Relaxed structures from a DFT study of atomic H adsorbed on 4H-SiC(0001), with one H on each top Si atom

They can include metastable forms and reference structures, such as a clean host or a free molecule. Learned potentials proposed many of the starting structures, and made any amorphous part.

A slab (C48H25Si48, net moment 1 μB), relaxed in r2SCAN+rVV10 with the first 36 atoms held:
121
Lattice="10.6518 0 0 -5.3259 9.2248 0 0 0 28" pbc="T T F"
H 0 0 5
H 5.326 0 5
H 2.663 1.537 5
H 7.989 1.537 5
H 0 3.075 5
H 5.326 3.075 5
H -2.663 4.612 5
H 2.663 4.612 5
H 0 6.15 5
H 5.326 6.15 5
H -2.663 7.687 5
H 2.663 7.687 5
C 0 0 6.098
C 5.326 0 6.098
C 2.663 1.537 6.098
C 7.989 1.537 6.098
C 0 3.075 6.098
C 5.326 3.075 6.098
C -2.663 4.612 6.098
C 2.663 4.612 6.098
C 0 6.15 6.098
C 5.326 6.15 6.098
C -2.663 7.687 6.098
C 2.663 7.687 6.098
Si 3.551 0 6.729
Si 8.877 0 6.729
Si 0.888 1.537 6.729
Si 6.213 1.537 6.729
Si -1.775 3.075 6.729
Si 3.551 3.075 6.729
Si 0.888 4.612 6.729
Si 6.213 4.612 6.729
Si -1.775 6.15 6.729
Si 3.551 6.15 6.729
Si -4.438 7.687 6.729
Si 0.888 7.687 6.729
C 3.55 -0.001 8.618
C 8.877 0 8.615
C 0.887 1.538 8.617
C 6.213 1.536 8.617
C -1.776 3.075 8.618
C 3.551 3.075 8.615
C 0.888 4.613 8.618
C 6.214 4.612 8.618
C -1.775 6.15 8.618
C 3.552 6.15 8.617
C -4.438 7.687 8.618
C 0.888 7.687 8.618
Si -0.001 0 9.245
Si 2.663 1.538 9.245
Si 7.989 1.537 9.244
Si -0.001 3.076 9.247
Si 5.325 3.075 9.245
Si -2.662 4.613 9.248
Si 2.664 4.612 9.244
Si -0.001 6.15 9.248
Si 5.327 6.15 9.247
Si -2.662 7.686 9.248
Si 2.664 7.688 9.245
Si -0.001 9.224 9.247
C 10.651 0 11.126
C 2.663 1.539 11.126
C 7.989 1.536 11.126
C -0.001 3.076 11.132
C 5.325 3.075 11.126
C -2.663 4.613 11.134
C 2.664 4.611 11.126
C -0.001 6.15 11.134
C 5.328 6.15 11.132
C -2.663 7.686 11.134
C 2.664 7.688 11.126
C -0.001 9.223 11.132
Si 1.774 0.003 11.759
Si 7.102 0 11.763
Si -0.888 1.537 11.763
Si 4.438 1.538 11.763
Si 1.776 3.075 11.763
Si 7.1 3.072 11.759
Si -0.888 4.613 11.773
Si 4.438 4.612 11.763
Si -3.55 6.15 11.773
Si 1.778 6.15 11.759
Si -0.888 7.687 11.773
Si 4.438 7.688 11.763
C 1.772 0.006 13.643
C 7.098 3.07 13.643
C 1.782 6.15 13.643
C 7.101 -0.001 13.656
C -0.889 1.538 13.655
C 4.438 1.537 13.656
C 1.776 3.076 13.655
C -0.888 4.612 13.674
C 4.439 4.612 13.656
C -3.551 6.15 13.674
C -0.888 7.688 13.674
C 4.439 7.688 13.656
Si 0.001 0.001 14.269
Si 5.328 0.004 14.277
Si 2.662 1.537 14.269
Si 7.987 1.538 14.269
Si 0.002 3.071 14.277
Si 5.327 3.074 14.269
Si 2.663 4.614 14.269
Si 7.984 4.604 14.281
Si 0.01 6.15 14.281
Si 5.321 6.15 14.277
Si -2.668 7.696 14.281
Si 2.663 7.686 14.269
H 0.008 0.001 15.76
H 5.334 0.014 15.768
H 2.658 1.531 15.76
H 7.984 1.544 15.76
H 0.008 3.061 15.768
H 5.334 3.074 15.76
H 7.923 4.5 15.772
H 2.66 4.62 15.76
H 0.13 6.15 15.772
H 5.31 6.15 15.768
H 2.66 7.68 15.76
H -2.728 7.8 15.771
H -1.774 6.145 15.877

A slab (C48H25Si48, net moment 1 μB), relaxed in r2SCAN+rVV10 with the first 36 atoms held:
121
Lattice="10.6518 0 0 -5.3259 9.2248 0 0 0 28" pbc="T T F"
H 0 0 5
H 5.326 0 5
H 2.663 1.537 5
H 7.989 1.537 5
H 0 3.075 5
H 5.326 3.075 5
H -2.663 4.612 5
H 2.663 4.612 5
H 0 6.15 5
H 5.326 6.15 5
H -2.663 7.687 5
H 2.663 7.687 5
C 0 0 6.098
C 5.326 0 6.098
C 2.663 1.537 6.098
C 7.989 1.537 6.098
C 0 3.075 6.098
C 5.326 3.075 6.098
C -2.663 4.612 6.098
C 2.663 4.612 6.098
C 0 6.15 6.098
C 5.326 6.15 6.098
C -2.663 7.687 6.098
C 2.663 7.687 6.098
Si 3.551 0 6.729
Si 8.877 0 6.729
Si 0.888 1.537 6.729
Si 6.213 1.537 6.729
Si -1.775 3.075 6.729
Si 3.551 3.075 6.729
Si 0.888 4.612 6.729
Si 6.213 4.612 6.729
Si -1.775 6.15 6.729
Si 3.551 6.15 6.729
Si -4.438 7.687 6.729
Si 0.888 7.687 6.729
C 3.551 0 8.62
C 8.877 0 8.62
C 0.89 1.533 8.611
C 6.214 1.537 8.62
C 3.551 3.075 8.62
C 8.876 3.074 8.616
C 0.889 4.612 8.616
C 6.209 4.612 8.611
C 3.551 6.15 8.62
C -1.776 6.151 8.616
C -4.438 7.687 8.62
C 0.89 7.691 8.611
Si 0 0.001 9.25
Si 2.662 1.538 9.25
Si 0.003 3.07 9.231
Si 7.983 4.612 9.231
Si 5.327 6.149 9.25
Si 0.003 6.155 9.231
Si 2.662 7.687 9.25
Si 0 9.223 9.25
Si 7.989 1.537 9.252
Si 5.327 3.075 9.25
Si 2.664 4.612 9.252
Si -2.663 7.688 9.252
C 0 0.005 11.135
C 2.659 1.54 11.135
C 7.991 1.54 11.14
C 0.009 3.06 11.112
C 5.33 3.077 11.135
C 2.66 4.612 11.14
C 7.972 4.612 11.112
C 5.33 6.147 11.135
C 0.009 6.165 11.112
C -2.661 7.684 11.14
C 2.659 7.685 11.135
C 0 9.22 11.135
Si -0.887 4.612 11.633
Si 1.776 -0.001 11.772
Si 7.102 0 11.772
Si -0.886 1.545 11.779
Si 4.439 1.537 11.758
Si 1.768 3.077 11.779
Si 7.108 3.08 11.779
Si 4.438 4.612 11.772
Si -3.544 6.144 11.779
Si 1.768 6.147 11.779
Si -0.886 7.679 11.779
Si 4.438 7.687 11.758
C 4.439 1.538 13.638
C 4.438 7.687 13.638
C 1.775 0.001 13.67
C -0.886 1.558 13.669
C 1.757 3.084 13.669
C 7.119 3.086 13.669
C 4.44 4.612 13.67
C -3.533 6.138 13.669
C 1.757 6.14 13.669
C -0.886 7.666 13.669
C 1.775 9.224 13.67
Si 5.319 0.003 14.273
Si 2.67 1.542 14.273
Si 7.992 1.542 14.282
Si 5.327 3.067 14.273
Si 2.658 4.612 14.282
Si 5.327 6.157 14.273
Si -2.66 7.683 14.282
Si 2.67 7.683 14.273
Si 5.319 9.222 14.273
Si 0.053 2.983 14.484
Si 7.883 4.612 14.484
Si 0.053 6.242 14.484
C -0.887 4.612 14.791
H 5.297 0.037 15.761
H 2.71 1.545 15.761
H 7.998 1.552 15.774
H 5.309 3.031 15.761
H 2.646 4.612 15.774
H 5.309 6.194 15.761
H -2.654 7.673 15.775
H 2.71 7.68 15.761
H 5.297 9.188 15.761
H 0.33 2.503 15.869
H -0.887 4.612 15.896
H 7.33 4.612 15.869
H 0.33 6.721 15.87

A slab (C48H25Si48, net moment 1 μB), relaxed in r2SCAN+rVV10 with the first 36 atoms held:
121
Lattice="10.6518 0 0 -5.3259 9.2248 0 0 0 28" pbc="T T F"
H 0 0 5
H 5.326 0 5
H 2.663 1.537 5
H 7.989 1.537 5
H 0 3.075 5
H 5.326 3.075 5
H -2.663 4.612 5
H 2.663 4.612 5
H 0 6.15 5
H 5.326 6.15 5
H -2.663 7.687 5
H 2.663 7.687 5
C 0 0 6.098
C 5.326 0 6.098
C 2.663 1.537 6.098
C 7.989 1.537 6.098
C 0 3.075 6.098
C 5.326 3.075 6.098
C -2.663 4.612 6.098
C 2.663 4.612 6.098
C 0 6.15 6.098
C 5.326 6.15 6.098
C -2.663 7.687 6.098
C 2.663 7.687 6.098
Si 3.551 0 6.729
Si 8.877 0 6.729
Si 0.888 1.537 6.729
Si 6.213 1.537 6.729
Si -1.775 3.075 6.729
Si 3.551 3.075 6.729
Si 0.888 4.612 6.729
Si 6.213 4.612 6.729
Si -1.775 6.15 6.729
Si 3.551 6.15 6.729
Si -4.438 7.687 6.729
Si 0.888 7.687 6.729
C 3.551 0 8.617
C 8.877 0 8.617
C 0.888 1.537 8.617
C 6.214 1.537 8.617
C -1.775 3.075 8.617
C 3.551 3.075 8.617
C 0.888 4.612 8.617
C 6.214 4.612 8.617
C -1.775 6.15 8.617
C 3.551 6.149 8.617
C -4.438 7.687 8.617
C 0.888 7.687 8.617
Si 0 -0.001 9.246
Si 5.326 0 9.246
Si 2.663 1.537 9.247
Si 7.989 1.537 9.245
Si 0 3.075 9.246
Si 5.326 3.074 9.246
Si -2.662 4.612 9.245
Si 2.663 4.612 9.246
Si 0 6.15 9.247
Si 5.326 6.149 9.247
Si -2.663 7.687 9.246
Si 2.664 7.687 9.246
C 5.325 0.001 11.129
C 2.662 1.537 11.13
C 7.989 1.537 11.129
C 0 3.076 11.129
C 5.325 3.074 11.129
C -2.662 4.612 11.129
C 2.663 4.612 11.13
C 5.327 6.149 11.13
C 0 6.15 11.13
C -2.663 7.687 11.13
C 2.665 7.687 11.129
C 5.326 9.223 11.129
Si 1.775 -0.001 11.765
Si -0.886 1.537 11.761
Si 4.438 1.537 11.765
Si 1.775 3.075 11.765
Si 7.101 3.076 11.761
Si -0.887 4.613 11.765
Si 4.438 4.612 11.765
Si -3.55 6.149 11.765
Si 1.776 6.15 11.765
Si -0.888 7.687 11.765
Si 4.439 7.686 11.765
Si 1.775 9.223 11.761
C 1.776 -0.001 13.657
C -0.88 1.537 13.657
C 4.439 1.537 13.658
C 1.776 3.075 13.657
C 7.098 3.081 13.657
C -0.888 4.612 13.657
C 4.438 4.612 13.657
C -3.55 6.15 13.657
C 1.776 6.149 13.657
C -0.888 7.687 13.657
C 4.438 7.687 13.658
C 1.772 9.218 13.657
Si 5.323 -0.001 14.277
Si 2.663 1.537 14.274
Si 7.989 1.537 14.254
Si 0.002 3.077 14.277
Si 5.323 3.075 14.277
Si -2.662 4.614 14.277
Si 2.663 4.612 14.274
Si 0 6.15 14.274
Si 5.326 6.149 14.274
Si -2.663 7.687 14.274
Si 2.664 7.684 14.277
Si -5.324 9.222 14.277
H 2.663 1.537 15.764
H 0.001 3.075 15.767
H 5.324 3.076 15.767
H -2.663 4.613 15.767
H 2.663 4.612 15.764
H 5.326 6.149 15.764
H 0.001 6.15 15.764
H -2.663 7.687 15.764
H 2.663 7.683 15.767
H -5.323 9.223 15.767
H -0.003 9.223 15.767
H 8.212 1.837 17.563
H 8.276 1.93 18.299

A slab (C48H25Si48, net moment 1 μB), relaxed in r2SCAN+rVV10 with the first 36 atoms held:
121
Lattice="10.6518 0 0 -5.3259 9.2248 0 0 0 28" pbc="T T F"
H 0 0 5
H 5.326 0 5
H 2.663 1.537 5
H 7.989 1.537 5
H 0 3.075 5
H 5.326 3.075 5
H -2.663 4.612 5
H 2.663 4.612 5
H 0 6.15 5
H 5.326 6.15 5
H -2.663 7.687 5
H 2.663 7.687 5
C 0 0 6.098
C 5.326 0 6.098
C 2.663 1.537 6.098
C 7.989 1.537 6.098
C 0 3.075 6.098
C 5.326 3.075 6.098
C -2.663 4.612 6.098
C 2.663 4.612 6.098
C 0 6.15 6.098
C 5.326 6.15 6.098
C -2.663 7.687 6.098
C 2.663 7.687 6.098
Si 3.551 0 6.729
Si 8.877 0 6.729
Si 0.888 1.537 6.729
Si 6.213 1.537 6.729
Si -1.775 3.075 6.729
Si 3.551 3.075 6.729
Si 0.888 4.612 6.729
Si 6.213 4.612 6.729
Si -1.775 6.15 6.729
Si 3.551 6.15 6.729
Si -4.438 7.687 6.729
Si 0.888 7.687 6.729
C 3.551 0 8.617
C 8.877 0 8.617
C 0.888 1.537 8.617
C 6.214 1.537 8.617
C -1.775 3.075 8.617
C 3.551 3.075 8.617
C 0.888 4.612 8.617
C 6.214 4.612 8.617
C -1.775 6.15 8.617
C 3.551 6.15 8.617
C -4.438 7.687 8.617
C 0.888 7.687 8.617
Si 0 0 9.246
Si 5.326 0 9.246
Si 2.663 1.537 9.246
Si 7.989 1.537 9.246
Si 0 3.075 9.246
Si 5.326 3.075 9.246
Si -2.663 4.612 9.246
Si 2.663 4.612 9.246
Si 0 6.15 9.246
Si 5.326 6.15 9.246
Si -2.663 7.687 9.246
Si 2.663 7.687 9.246
C 0 0 11.129
C 5.326 0 11.129
C 2.663 1.538 11.129
C 7.989 1.538 11.129
C 0 3.075 11.129
C 5.326 3.075 11.129
C -2.663 4.612 11.129
C 2.663 4.612 11.129
C 0 6.15 11.129
C 5.326 6.15 11.129
C -2.663 7.687 11.129
C 2.663 7.687 11.129
Si 1.776 0 11.764
Si 7.102 0 11.764
Si -0.887 1.537 11.764
Si 4.439 1.537 11.764
Si 1.775 3.075 11.764
Si 7.101 3.075 11.764
Si -0.887 4.612 11.764
Si 4.438 4.612 11.764
Si -3.55 6.15 11.764
Si 1.776 6.15 11.764
Si -0.887 7.687 11.764
Si 4.439 7.687 11.764
C 1.776 0 13.656
C 7.102 0 13.655
C -0.887 1.537 13.656
C 4.439 1.538 13.656
C 1.775 3.075 13.655
C 7.101 3.075 13.656
C -0.887 4.612 13.656
C 4.438 4.612 13.656
C -3.551 6.149 13.655
C 1.776 6.15 13.656
C -0.887 7.687 13.656
C 4.439 7.687 13.656
Si 0 0 14.273
Si 5.327 0 14.272
Si 2.663 1.538 14.272
Si 7.989 1.537 14.273
Si 0 3.075 14.273
Si 5.326 3.075 14.273
Si -2.663 4.612 14.273
Si 2.663 4.612 14.273
Si 0 6.15 14.273
Si 5.326 6.15 14.273
Si -2.663 7.687 14.272
Si 2.663 7.687 14.273
H 0.002 0 15.764
H 5.328 0 15.763
H 2.663 1.539 15.763
H 7.989 1.537 15.763
H 0.001 3.075 15.763
H 5.326 3.074 15.764
H -2.663 4.613 15.763
H 2.663 4.612 15.763
H 5.327 6.15 15.763
H -0.001 6.151 15.764
H -2.663 7.686 15.764
H 2.663 7.688 15.763
H -1.806 9.162 17.433
